Relaxed structures from a DFT study of these cases:
- interstitial H in Ta2AlC (P63/mmc)
- a neutral Al vacancy in Ta2AlC (P63/mmc)
- H trapped at a vacancy of Al in Ta2AlC (P63/mmc)
- a neutral C vacancy in Ta2AlC (P63/mmc)
- H trapped at a vacancy of C in Ta2AlC (P63/mmc)
- a neutral Ta vacancy in Ta2AlC (P63/mmc)
- H trapped at a vacancy of Ta in Ta2AlC (P63/mmc)
- H migration by the interstitial mechanism in Ta2AlC (P63/mmc)

They can include metastable forms, forms that only their symmetry keeps from distorting, and reference structures, such as a clean host or a free molecule. Many lattices were held, and may come from another functional. Learned potentials proposed many of the starting structures, and made any amorphous part.

A supercell (32 Al, 32 C and 63 Ta atoms), relaxed in r2SCAN:
127
Lattice="6.1563 10.663 0 -6.1563 10.663 0 0 0 13.9357" pbc="T T T"
C -3.078 5.331 0.009
C 0 5.32 0.006
C 3.078 5.331 0.009
C -4.619 8 0.006
C -1.541 7.998 0.001
C 1.54 7.998 0.001
C 4.618 8 0.006
C -3.089 10.668 0.005
C 3.088 10.668 0.005
C -4.601 13.34 0.012
C -1.541 13.327 0.009
C 1.54 13.327 0.009
C 4.601 13.34 0.012
C 0 15.995 0.009
C 0 21.3 0.004
Ta -1.534 4.395 1.242
Ta 1.534 4.395 1.241
Ta -4.656 9.798 1.234
Ta 4.655 9.798 1.234
Ta -3.119 12.457 1.239
Ta 3.118 12.456 1.239
Ta -3.082 7.101 1.262
Ta 0 7.097 1.259
Ta 3.082 7.101 1.262
Ta -1.543 9.773 1.252
Ta 1.542 9.773 1.252
Ta 0 12.44 1.254
Ta -1.54 15.099 1.269
Ta 1.539 15.099 1.269
Ta 0 17.764 1.268
Al 0.001 3.476 3.444
Al -4.691 11.593 3.439
Al 4.69 11.593 3.439
Al -1.543 6.207 3.481
Al 1.543 6.207 3.481
Al -3.093 8.889 3.481
Al 0 8.886 3.479
Al 3.093 8.888 3.481
Al -1.548 11.561 3.481
Al 1.547 11.561 3.481
Al -3.119 14.194 3.474
Al -0.001 14.21 3.484
Al 3.119 14.194 3.474
Al -1.544 16.885 3.483
Al 1.543 16.885 3.483
Al 0 19.593 3.473
Ta 0 1.769 5.689
Ta -1.538 4.438 5.711
Ta 1.538 4.439 5.712
Ta -3.076 7.103 5.708
Ta 0 7.101 5.704
Ta 3.076 7.103 5.708
Ta -4.615 9.767 5.709
Ta -1.54 9.767 5.705
Ta 1.54 9.767 5.705
Ta 4.615 9.767 5.709
Ta -3.078 12.43 5.711
Ta 0 12.429 5.711
Ta 3.077 12.43 5.711
Ta -1.543 15.096 5.702
Ta 1.542 15.096 5.702
Ta 0 17.769 5.701
C 0 0 6.965
C -1.54 2.666 6.966
C 1.54 2.666 6.966
C -3.076 5.329 6.965
C 0 5.332 6.97
C 3.076 5.329 6.966
C -4.619 8 6.965
C -1.538 7.998 6.968
C 1.538 7.998 6.968
C 4.619 8 6.966
C -3.078 10.663 6.97
C 0 10.661 6.968
C 3.078 10.663 6.97
C -1.543 13.328 6.966
C 1.543 13.328 6.966
C 0 15.995 6.956
Ta 0 3.56 8.226
Ta -1.539 6.228 8.23
Ta 1.539 6.228 8.23
Ta -3.079 8.894 8.23
Ta 0 8.893 8.23
Ta 3.078 8.894 8.23
Ta -4.62 11.56 8.226
Ta -1.54 11.559 8.23
Ta 1.539 11.559 8.23
Ta 4.619 11.561 8.226
Ta -3.077 14.227 8.234
Ta 0 14.226 8.22
Ta 3.076 14.227 8.234
Ta -1.539 16.891 8.221
Ta 1.539 16.891 8.22
Ta 0 19.556 8.235
Al -1.523 15.116 10.447
Al 1.523 15.116 10.447
Al 0 17.755 10.447
Al 0 1.776 10.455
Al -1.525 4.435 10.461
Al 1.524 4.434 10.461
Al -3.084 7.109 10.455
Al 0 7.107 10.457
Al 3.084 7.109 10.455
Al -4.617 9.791 10.46
Al -1.544 9.776 10.457
Al 1.543 9.776 10.457
Al 4.618 9.791 10.46
Al -3.095 12.432 10.459
Al 0 12.446 10.455
Al 3.095 12.432 10.459
Ta 0 19.52 12.646
Ta 0 3.519 12.727
Ta -1.536 6.217 12.684
Ta 1.536 6.217 12.684
Ta -3.087 8.899 12.681
Ta 0 8.892 12.683
Ta 3.087 8.899 12.681
Ta -4.653 11.578 12.723
Ta -1.551 11.559 12.682
Ta 1.551 11.559 12.682
Ta 4.652 11.579 12.723
Ta -3.047 14.238 12.653
Ta 0 14.223 12.681
Ta 3.047 14.238 12.654
Ta -1.538 16.888 12.681
Ta 1.538 16.888 12.681
C 0 10.664 13.934

A supercell (32 Al, 32 C, 1 H and 63 Ta atoms), relaxed in r2SCAN:
128
Lattice="6.1563 10.663 0 -6.1563 10.663 0 0 0 13.9357" pbc="T T T"
C -4.619 8.001 0.009
C -1.541 7.996 0.005
C 1.54 7.996 0.005
C 4.618 8.001 0.009
C -3.088 10.666 0.008
C 0 10.663 0.003
C 3.088 10.666 0.008
C -4.593 13.343 -0.001
C -1.539 13.327 0.008
C 1.538 13.326 0.009
C 0 15.994 0.009
C 0 21.302 0.01
Ta -1.546 4.402 1.238
Ta 1.546 4.402 1.238
Ta -4.655 9.796 1.239
Ta 4.654 9.796 1.238
Ta -3.117 12.456 1.236
Ta 3.116 12.456 1.236
Ta -3.082 7.096 1.262
Ta 0 7.082 1.266
Ta 3.081 7.096 1.262
Ta -1.542 9.766 1.256
Ta 1.541 9.766 1.256
Ta 0 12.438 1.254
Ta -1.542 15.098 1.268
Ta 1.541 15.098 1.268
Ta 0 17.762 1.269
H 0 3.371 1.863
Al -4.682 11.587 3.448
Al 4.681 11.587 3.448
Al -1.541 6.21 3.482
Al 1.541 6.21 3.483
Al -3.094 8.887 3.482
Al 0 8.883 3.481
Al 3.094 8.887 3.482
Al -1.547 11.561 3.483
Al 1.547 11.561 3.483
Al -3.109 14.187 3.474
Al 0 14.211 3.484
Al 3.108 14.187 3.474
Al -1.543 16.882 3.484
Al 1.542 16.881 3.484
Al 0 19.586 3.475
Al 0 3.51 3.581
Ta 0 1.764 5.699
Ta -1.544 4.44 5.724
Ta 1.544 4.44 5.725
Ta -3.076 7.1 5.709
Ta 0 7.102 5.71
Ta 3.076 7.1 5.709
Ta -4.615 9.766 5.71
Ta -1.54 9.765 5.705
Ta 1.539 9.765 5.706
Ta 4.614 9.766 5.71
Ta -3.075 12.428 5.719
Ta 0 12.428 5.713
Ta 3.075 12.428 5.719
Ta -1.544 15.094 5.704
Ta 1.543 15.094 5.704
Ta 0 17.766 5.702
C 0 5.332 6.978
C -4.619 7.999 6.967
C -1.539 7.998 6.971
C 1.538 7.998 6.971
C 4.619 7.999 6.967
C -3.078 10.661 6.972
C 0 10.661 6.97
C 3.077 10.661 6.972
C -4.616 13.328 6.975
C -1.542 13.327 6.971
C 1.541 13.327 6.971
C 4.616 13.328 6.975
C -3.077 15.994 6.974
C 0 15.994 6.959
C 3.076 15.993 6.974
C 0 21.323 6.969
Ta 0 3.56 8.233
Ta -1.54 6.23 8.235
Ta 1.54 6.23 8.235
Ta -3.079 8.894 8.232
Ta 0 8.894 8.232
Ta 3.079 8.894 8.232
Ta -4.619 11.559 8.23
Ta -1.539 11.557 8.233
Ta 1.538 11.557 8.233
Ta 4.619 11.559 8.231
Ta -3.075 14.226 8.24
Ta 0 14.226 8.223
Ta 3.074 14.226 8.24
Ta -1.537 16.893 8.225
Ta 1.537 16.893 8.225
Ta 0 19.554 8.237
Al -1.522 15.118 10.449
Al 1.521 15.118 10.449
Al 0 17.759 10.448
Al 0 1.772 10.457
Al -1.53 4.438 10.462
Al 1.529 4.438 10.462
Al -3.086 7.111 10.457
Al 0 7.111 10.458
Al 3.085 7.111 10.457
Al -4.618 9.788 10.462
Al -1.542 9.773 10.459
Al 1.542 9.773 10.459
Al 4.617 9.787 10.462
Al -3.094 12.428 10.461
Al 0 12.443 10.457
Al 3.094 12.428 10.461
Ta 0 3.527 12.709
Ta -1.537 6.224 12.68
Ta 1.536 6.224 12.679
Ta -3.087 8.9 12.682
Ta 0 8.89 12.685
Ta 3.087 8.9 12.682
Ta -4.654 11.578 12.726
Ta -1.55 11.556 12.685
Ta 1.549 11.556 12.685
Ta 4.654 11.578 12.725
Ta -3.046 14.238 12.653
Ta 0 14.223 12.681
Ta 3.045 14.238 12.653
Ta -1.537 16.891 12.68
Ta 1.537 16.891 12.681
Ta 0 19.524 12.652
C 0 5.32 13.933
C 4.592 13.343 13.934
C -3.066 16.001 13.93
C 3.066 16.001 13.93

A supercell (32 Al, 32 C, 1 H and 63 Ta atoms), relaxed in r2SCAN:
128
Lattice="6.1563 10.663 0 -6.1563 10.663 0 0 0 13.9357" pbc="T T T"
C 0.005 5.314 0.009
C 3.072 5.329 0.009
C -4.618 7.997 0.003
C -1.54 7.998 0.003
C 1.54 7.995 0.003
C 4.617 7.999 0.006
C -3.091 10.675 0.008
C -0.003 10.664 0
C 3.089 10.668 0.006
C -1.545 13.322 0.008
C 1.539 13.326 0.008
C 4.601 13.338 0.006
C 0.001 15.996 0.001
C 3.076 15.995 0.006
Ta -1.534 4.392 1.236
Ta -4.659 9.796 1.229
Ta 4.658 9.796 1.235
Ta 3.12 12.459 1.238
Ta 1.533 4.366 1.264
Ta -3.081 7.1 1.259
Ta 0.002 7.087 1.26
Ta 3.08 7.094 1.258
Ta -1.549 9.777 1.253
Ta 1.541 9.77 1.251
Ta -0.006 12.439 1.251
Ta -3.143 12.469 1.257
Ta -1.551 15.091 1.264
Ta 1.536 15.098 1.265
Ta 0 17.759 1.262
H -4.533 13.372 2.344
Al 4.701 11.599 3.433
Al -0.074 3.52 3.477
Al -1.549 6.207 3.481
Al 1.543 6.209 3.48
Al -3.094 8.882 3.482
Al 0 8.884 3.476
Al 3.092 8.893 3.478
Al -4.691 11.505 3.475
Al -1.547 11.561 3.48
Al 1.551 11.56 3.477
Al 0.01 14.213 3.482
Al 3.11 14.2 3.472
Al -3.019 14.254 3.506
Al -1.533 16.891 3.483
Al 1.542 16.885 3.483
Al -0.001 19.583 3.472
Ta 0.003 1.77 5.681
Ta -1.547 4.444 5.723
Ta 1.541 4.436 5.7
Ta -3.075 7.103 5.711
Ta 0 7.099 5.701
Ta 3.078 7.101 5.704
Ta -4.614 9.756 5.72
Ta -1.54 9.767 5.702
Ta 1.54 9.766 5.699
Ta 4.618 9.767 5.705
Ta -3.078 12.433 5.701
Ta 0 12.432 5.708
Ta 3.078 12.432 5.707
Ta -1.529 15.103 5.718
Ta 1.543 15.096 5.706
Ta 0.001 17.769 5.707
C 0 0.001 6.963
C -1.539 2.665 6.964
C -3.079 5.332 6.975
C 0.003 5.332 6.968
C 3.075 5.329 6.966
C -4.618 7.996 6.975
C -1.536 7.999 6.968
C 1.539 7.998 6.963
C 4.619 8.002 6.966
C -3.077 10.665 6.967
C 0 10.662 6.963
C 3.079 10.663 6.964
C -4.615 13.33 6.961
C -1.543 13.327 6.966
C 1.544 13.327 6.966
C 0.006 15.998 6.969
Ta 0.002 3.56 8.222
Ta -1.537 6.23 8.232
Ta 1.54 6.229 8.227
Ta -3.075 8.895 8.231
Ta 0.002 8.895 8.228
Ta 3.077 8.896 8.226
Ta -4.619 11.562 8.222
Ta -1.538 11.558 8.227
Ta 1.539 11.557 8.227
Ta 4.619 11.56 8.223
Ta -3.076 14.226 8.232
Ta 0.002 14.224 8.224
Ta 3.076 14.225 8.236
Ta -1.54 16.894 8.225
Ta 1.541 16.893 8.229
Ta -0.002 19.557 8.238
Al -0.002 1.776 10.45
Al -1.521 15.117 10.446
Al 1.522 15.112 10.449
Al -0.003 17.756 10.449
Al -1.525 4.439 10.458
Al 1.523 4.437 10.456
Al -3.077 7.111 10.458
Al 0.002 7.108 10.456
Al 3.08 7.111 10.453
Al -4.616 9.786 10.457
Al -1.54 9.774 10.456
Al 1.543 9.774 10.456
Al 4.614 9.789 10.457
Al -3.094 12.43 10.455
Al 0 12.442 10.454
Al 3.093 12.429 10.457
Ta -3.046 14.241 12.642
Ta -0.003 19.521 12.643
Ta -0.005 3.525 12.714
Ta -1.533 6.219 12.682
Ta 1.536 6.219 12.679
Ta -3.085 8.899 12.681
Ta 0 8.892 12.685
Ta 3.084 8.899 12.68
Ta -4.653 11.571 12.711
Ta -1.553 11.558 12.681
Ta 1.549 11.557 12.682
Ta 4.652 11.576 12.719
Ta -0.001 14.221 12.682
Ta 3.047 14.238 12.651
Ta -1.541 16.891 12.678
Ta 1.538 16.889 12.678
C -4.586 13.347 13.882
C -0.001 21.3 13.934

A supercell (32 Al, 32 C, 1 H and 63 Ta atoms), relaxed in r2SCAN:
128
Lattice="6.1563 10.663 0 -6.1563 10.663 0 0 0 13.9357" pbc="T T T"
C 0 5.321 0.002
C -1.539 7.998 0.001
C 1.539 7.998 0.001
C -3.088 10.667 0.002
C 3.087 10.667 0.001
C -4.602 13.339 0.013
C -1.539 13.329 0.001
C 1.538 13.329 0.001
C 4.602 13.339 0.013
C -3.076 15.993 0.001
C 0 15.995 0.007
C 3.075 15.993 0.002
C -1.537 18.66 -0.001
C 1.537 18.66 -0.001
C 0 21.303 0.007
Ta -1.538 4.399 1.235
Ta 1.538 4.399 1.235
Ta -4.654 9.791 1.227
Ta 4.653 9.791 1.227
Ta 0 12.44 1.246
Ta -3.113 12.457 1.232
Ta 3.112 12.457 1.232
Ta -3.084 7.099 1.254
Ta 0 7.095 1.264
Ta 3.084 7.099 1.253
Ta -1.543 9.772 1.256
Ta 1.543 9.772 1.256
Ta -1.54 15.097 1.266
Ta 1.539 15.098 1.266
Ta 0 17.763 1.266
Al 0 3.715 3.466
Al -1.571 6.232 3.481
Al 1.57 6.232 3.481
Al -3.084 8.852 3.482
Al 0 8.887 3.479
Al 3.084 8.852 3.482
Al -4.48 11.473 3.463
Al 4.479 11.473 3.463
Al -1.515 11.572 3.481
Al 1.514 11.572 3.481
Al -3.125 14.188 3.474
Al 0 14.215 3.483
Al 3.125 14.188 3.474
Al -1.539 16.881 3.483
Al 1.538 16.881 3.483
Al 0 19.599 3.473
H 0 1.767 3.757
Ta 0 1.768 5.651
Ta -1.543 4.439 5.717
Ta 1.543 4.439 5.717
Ta -3.078 7.102 5.717
Ta 0 7.1 5.703
Ta 3.077 7.101 5.717
Ta -4.614 9.76 5.715
Ta -1.539 9.766 5.703
Ta 1.539 9.766 5.702
Ta 4.614 9.76 5.715
Ta -3.072 12.431 5.717
Ta 0 12.428 5.717
Ta 3.072 12.431 5.717
Ta -1.543 15.094 5.703
Ta 1.542 15.094 5.703
Ta 0 17.767 5.702
C 0 0.006 6.959
C -1.534 2.663 6.96
C 1.534 2.663 6.96
C 0 5.333 6.971
C -1.537 7.998 6.97
C 1.536 7.998 6.97
C -3.077 10.661 6.971
C 0 10.659 6.97
C 3.076 10.661 6.971
C -1.541 13.331 6.974
C 1.54 13.331 6.974
C -3.077 15.992 6.973
C 0 15.995 6.96
C 3.077 15.992 6.973
C -1.536 18.659 6.974
C 1.536 18.659 6.973
Ta 0 3.558 8.224
Ta -1.538 6.228 8.233
Ta 1.537 6.228 8.233
Ta -3.077 8.895 8.233
Ta 0 8.893 8.231
Ta 3.077 8.895 8.233
Ta -4.623 11.562 8.22
Ta -1.54 11.558 8.232
Ta 1.539 11.558 8.233
Ta 4.622 11.562 8.22
Ta -3.08 14.227 8.238
Ta 0 14.227 8.222
Ta 3.079 14.227 8.238
Ta -1.539 16.89 8.225
Ta 1.539 16.891 8.224
Ta 0 19.558 8.237
Al -1.526 15.113 10.446
Al 1.525 15.114 10.446
Al 0 17.757 10.446
Al 0 1.777 10.453
Al -1.519 4.434 10.459
Al 1.518 4.434 10.459
Al -3.082 7.109 10.455
Al 0 7.108 10.457
Al 3.082 7.109 10.455
Al -4.616 9.794 10.459
Al -1.541 9.774 10.457
Al 1.541 9.774 10.457
Al 4.615 9.794 10.459
Al -3.099 12.427 10.458
Al 0 12.444 10.455
Al 3.098 12.428 10.458
Ta -3.048 14.238 12.649
Ta 3.048 14.238 12.649
Ta 0 19.521 12.643
Ta 0 3.518 12.726
Ta -1.535 6.218 12.681
Ta 1.534 6.218 12.681
Ta -3.086 8.9 12.678
Ta 0 8.892 12.683
Ta 3.085 8.9 12.678
Ta -4.655 11.579 12.721
Ta -1.552 11.557 12.679
Ta 1.551 11.557 12.679
Ta 4.654 11.579 12.721
Ta 0 14.223 12.677
Ta -1.538 16.889 12.676
Ta 1.538 16.889 12.676
C 0 10.662 13.934
